Relaxed structures: I4/mmm Ba3In2O6(001) on Amm2 BaTiO3(100)

1 cell of Ba3In2O6(001) on 1 of BaTiO3(100), with [100] along [011]; the film is strained by −4.2% and −4.4% in the plane and +3.6% along its normal. The learned potential PET-MAD placed the film on the substrate, for up to three pairs of terminations. DFT then relaxed up to 6 Å on each side of the interface, with the rest of the substrate held and the rest of the film rigid, and the same atoms of each slab alone.

The interface (14 Ba, 6 In, 33 O and 5 Ti atoms), relaxed in r2SCAN+rVV10:
58
Lattice="4.0134 0 0 0.0106 4.0134 0 0 0 64" pbc="T T F"
O 2.067 2.065 6.582
Ba 0.015 4.011 6.629
O 2.048 0.068 8.488
O 0.071 2.046 8.488
Ti 1.984 1.973 8.474
Ba 0.006 0.003 10.525
O 2.067 2.062 10.517
O 2.055 0.081 12.487
Ti 1.97 1.965 12.487
O 0.087 2.055 12.487
Ba 0.005 0.005 14.473
O 2.067 2.062 14.473
O 2.055 0.081 16.459
Ti 1.97 1.965 16.459
O 0.087 2.055 16.459
Ba 0.005 0.005 18.444
O 2.067 2.062 18.444
O 2.055 0.09 20.429
Ti 1.96 1.956 20.427
O 0.095 2.056 20.429
Ba 0.002 0.002 22.419
O 2.071 2.066 22.411
O 2.059 0.089 24.414
Ti 1.963 1.96 24.395
O 0.094 2.059 24.414
O 2.078 2.073 26.331
Ba 0.018 0.02 26.45
In 2.047 2.043 28.438
O 2.045 0.038 28.863
O 0.041 2.046 28.86
Ba 0.037 0.039 30.703
O 2.046 0.04 32.553
O 0.041 2.047 32.555
In 2.048 2.046 33.017
Ba 0.036 0.039 34.809
O 2.047 2.046 35.134
O 0.036 0.039 37.425
Ba 2.049 2.046 37.749
In 0.036 0.039 39.541
O 2.043 0.041 40.005
O 0.043 2.046 40.006
Ba 2.05 2.046 41.858
O 2.042 0.04 43.712
O 0.044 2.046 43.71
In 0.036 0.039 44.174
Ba 2.048 2.046 45.966
O 0.035 0.039 46.291
O 2.048 2.046 48.582
Ba 0.037 0.039 48.906
In 2.048 2.046 50.698
O 2.044 0.039 51.163
O 0.042 2.048 51.162
Ba 0.037 0.039 53.019
O 2.043 0.04 54.873
O 0.042 2.046 54.869
In 2.049 2.047 55.338
Ba 0.039 0.037 57.139
O 2.048 2.049 57.427

The strained slab of I4/mmm Ba3In2O6(001) alone (9 Ba, 6 In and 18 O atoms), relaxed in r2SCAN+rVV10:
33
Lattice="4.0134 0 0 0.0106 4.0134 0 0 0 44.8" pbc="T T F"
O 2.05 2.05 6.831
Ba 0.04 0.042 7.118
In 2.052 2.051 8.92
O 2.047 0.043 9.388
O 0.045 2.049 9.387
Ba 0.04 0.043 11.239
O 2.048 0.043 13.095
O 0.043 2.05 13.097
In 2.05 2.049 13.559
Ba 0.038 0.042 15.351
O 2.049 2.049 15.676
O 0.038 0.043 17.967
Ba 2.051 2.049 18.291
In 0.038 0.042 20.083
O 2.045 0.045 20.547
O 0.045 2.049 20.548
Ba 2.051 2.05 22.4
O 2.045 0.043 24.254
O 0.046 2.05 24.252
In 0.038 0.043 24.716
Ba 2.05 2.049 26.509
O 0.037 0.043 26.833
O 2.05 2.049 29.124
Ba 0.039 0.042 29.449
In 2.05 2.049 31.241
O 2.046 0.042 31.705
O 0.044 2.051 31.704
Ba 0.039 0.042 33.561
O 2.045 0.044 35.415
O 0.044 2.049 35.411
In 2.051 2.051 35.88
Ba 0.041 0.04 37.681
O 2.05 2.053 37.969
